Relaxed structures: I4/mcm CoSn2(110) on Fm-3m K2Pt(111)

1 cell of CoSn2(110) on 1 of K2Pt(111), with [1-11] along [10-1]; the film is strained by +3.2% and −2.1% in the plane and −0.1% along its normal. The learned potential PET-MAD placed the film on the substrate, for up to three pairs of terminations. DFT then relaxed up to 6 Å on each side of the interface, with the rest of the substrate held and the rest of the film rigid, and the same atoms of each slab alone.

The interface (6 Co, 12 K, 6 Pt and 12 Sn atoms), relaxed in r2SCAN+rVV10:
36
Lattice="5.2999 0 0 -2.65 4.5899 0 0 0 51.2" pbc="T T F"
K 0.008 0.014 6.573
Pt 2.655 1.543 7.731
K 0.01 3.073 8.81
K 2.65 1.532 10.963
Pt 0 3.06 12.031
K 0 0 13.113
K 0 3.06 15.277
Pt 0 0 16.359
K 2.65 1.53 17.44
K 0 0 19.604
Pt 2.65 1.53 20.686
K 0 3.06 21.768
K 2.65 1.53 23.931
Pt 0 3.06 25.013
K 0.008 0.005 26.006
K 0.029 3.087 28.259
Pt 0.039 0.033 29.377
K 2.639 1.537 30.261
Sn 2.531 4.534 31.943
Sn 0.029 3.089 32.265
Co -0.333 1.354 34
Co -1.648 3.653 33.996
Sn 2.328 1.359 34.288
Sn -0.289 2.913 36.037
Sn 2.281 4.392 36.023
Sn 2.318 1.362 37.463
Co -0.333 1.36 38.212
Co -1.657 3.655 38.204
Sn 0.993 3.657 38.951
Sn 1.039 0.623 40.395
Sn 3.602 2.102 40.376
Sn 0.956 3.635 42.192
Co -0.331 1.341 42.42
Co -1.672 3.664 42.417
Sn 3.047 1.782 43.968
Sn 0.587 0.361 44.658

The strained slab of I4/mcm CoSn2(110) alone (6 Co and 12 Sn atoms), relaxed in r2SCAN+rVV10:
18
Lattice="5.2999 0 0 -2.65 4.5899 0 0 0 25.92" pbc="T T F"
Sn 0.086 0.066 6.561
Sn 0.25 3.212 7.099
Co -0.282 1.381 8.74
Co -1.591 3.673 8.732
Sn 2.393 1.39 8.966
Sn -0.229 2.941 10.786
Sn 2.35 4.423 10.763
Sn 2.375 1.392 12.209
Co -0.276 1.389 12.958
Co -1.6 3.685 12.95
Sn 1.05 3.686 13.697
Sn 1.096 0.652 15.141
Sn 3.66 2.131 15.122
Sn 1.013 3.665 16.938
Co -0.274 1.37 17.167
Co -1.615 3.693 17.164
Sn 3.105 1.812 18.714
Sn 0.644 0.391 19.404

The interface (6 Co, 12 K, 6 Pt and 12 Sn atoms), relaxed in r2SCAN+rVV10:
36
Lattice="5.2999 0 0 -2.65 4.5899 0 0 0 50.4" pbc="T T F"
K 0.008 0.014 6.564
Pt 2.655 1.543 7.722
K 0.01 3.073 8.801
K 2.65 1.532 10.954
Pt 0 3.06 12.022
K 0 0 13.104
K 0 3.06 15.268
Pt 0 0 16.35
K 2.65 1.53 17.432
K 0 0 19.595
Pt 2.65 1.53 20.677
K 0 3.06 21.759
K 2.65 1.53 23.923
Pt 0 3.06 25.004
K -2.646 4.589 25.982
K 0.004 3.022 28.271
Pt 2.657 4.552 29.281
K 2.652 1.49 30.044
Sn 2.66 4.551 31.895
Co -0.022 4.482 32.947
Co 1.262 2.259 32.951
Sn 3.919 2.216 33.298
Sn 1.285 0.694 35.007
Sn 1.311 3.771 35.03
Sn 3.941 2.228 36.386
Co 1.294 2.23 37.211
Co -0.031 4.525 37.203
Sn 2.62 4.527 37.949
Sn 2.642 1.479 39.417
Sn -0.051 2.985 39.416
Sn 2.618 4.526 40.925
Co 1.294 2.231 41.559
Co -0.032 4.525 41.558
Sn 3.946 2.232 42.48
Sn 1.322 0.715 43.856
Sn 1.272 3.748 43.861

The strained slab of I4/mcm CoSn2(110) alone (6 Co and 12 Sn atoms), relaxed in r2SCAN+rVV10:
18
Lattice="5.2999 0 0 -2.65 4.5899 0 0 0 25.6" pbc="T T F"
Sn 2.616 4.525 6.868
Co 1.294 2.226 7.854
Co -0.029 4.521 7.853
Sn 3.942 2.229 8.189
Sn 1.28 0.69 9.904
Sn 1.312 3.768 9.904
Sn 3.945 2.231 11.26
Co 1.294 2.229 12.081
Co -0.031 4.524 12.074
Sn 2.62 4.526 12.82
Sn 2.642 1.478 14.288
Sn -0.05 2.984 14.287
Sn 2.618 4.524 15.796
Co 1.294 2.23 16.43
Co -0.031 4.524 16.429
Sn 3.947 2.231 17.351
Sn 1.323 0.714 18.727
Sn 1.273 3.747 18.732

The interface (6 Co, 12 K, 6 Pt and 12 Sn atoms), relaxed in r2SCAN+rVV10:
36
Lattice="5.2999 0 0 -2.65 4.5899 0 0 0 50.4" pbc="T T F"
K 0.008 0.014 6.502
Pt 2.655 1.543 7.66
K 0.01 3.073 8.739
K 2.65 1.532 10.892
Pt 0 3.06 11.96
K 0 0 13.042
K 0 3.06 15.206
Pt 0 0 16.287
K 2.65 1.53 17.369
K 0 0 19.533
Pt 2.65 1.53 20.615
K 0 3.06 21.697
K 2.65 1.53 23.86
Pt 0 3.06 24.942
K 5.295 0.001 25.973
K 0.006 3.087 28.202
Pt 0.01 0.039 29.437
K 2.635 1.543 29.969
Sn -0.093 3.018 32.077
Sn 2.567 4.515 32.058
Sn 2.598 1.476 33.475
Co -0.046 1.483 34.292
Co -1.362 3.786 34.338
Sn 1.277 3.774 34.999
Sn 1.296 0.741 36.502
Sn 3.912 2.244 36.505
Sn 1.281 3.788 37.969
Co -0.044 1.492 38.71
Co -1.37 3.786 38.718
Sn 2.607 1.494 39.529
Sn -0.025 3.031 40.887
Sn 2.592 4.542 40.887
Sn 2.603 1.493 42.6
Co -0.045 1.488 42.937
Co -1.365 3.785 42.938
Sn 1.274 3.79 43.923

The strained slab of I4/mcm CoSn2(110) alone (6 Co and 12 Sn atoms), relaxed in r2SCAN+rVV10:
18
Lattice="5.2999 0 0 -2.65 4.5899 0 0 0 25.6" pbc="T T F"
Sn -0.095 3.028 6.867
Sn 2.611 4.547 6.867
Sn 2.583 1.492 8.233
Co -0.065 1.493 9.142
Co -1.392 3.787 9.167
Sn 1.259 3.787 9.776
Sn 1.281 0.744 11.312
Sn 3.888 2.242 11.312
Sn 1.259 3.789 12.773
Co -0.066 1.492 13.514
Co -1.391 3.787 13.521
Sn 2.585 1.494 14.333
Sn -0.047 3.031 15.69
Sn 2.57 4.542 15.69
Sn 2.582 1.494 17.404
Co -0.067 1.488 17.74
Co -1.387 3.785 17.742
Sn 1.253 3.79 18.726
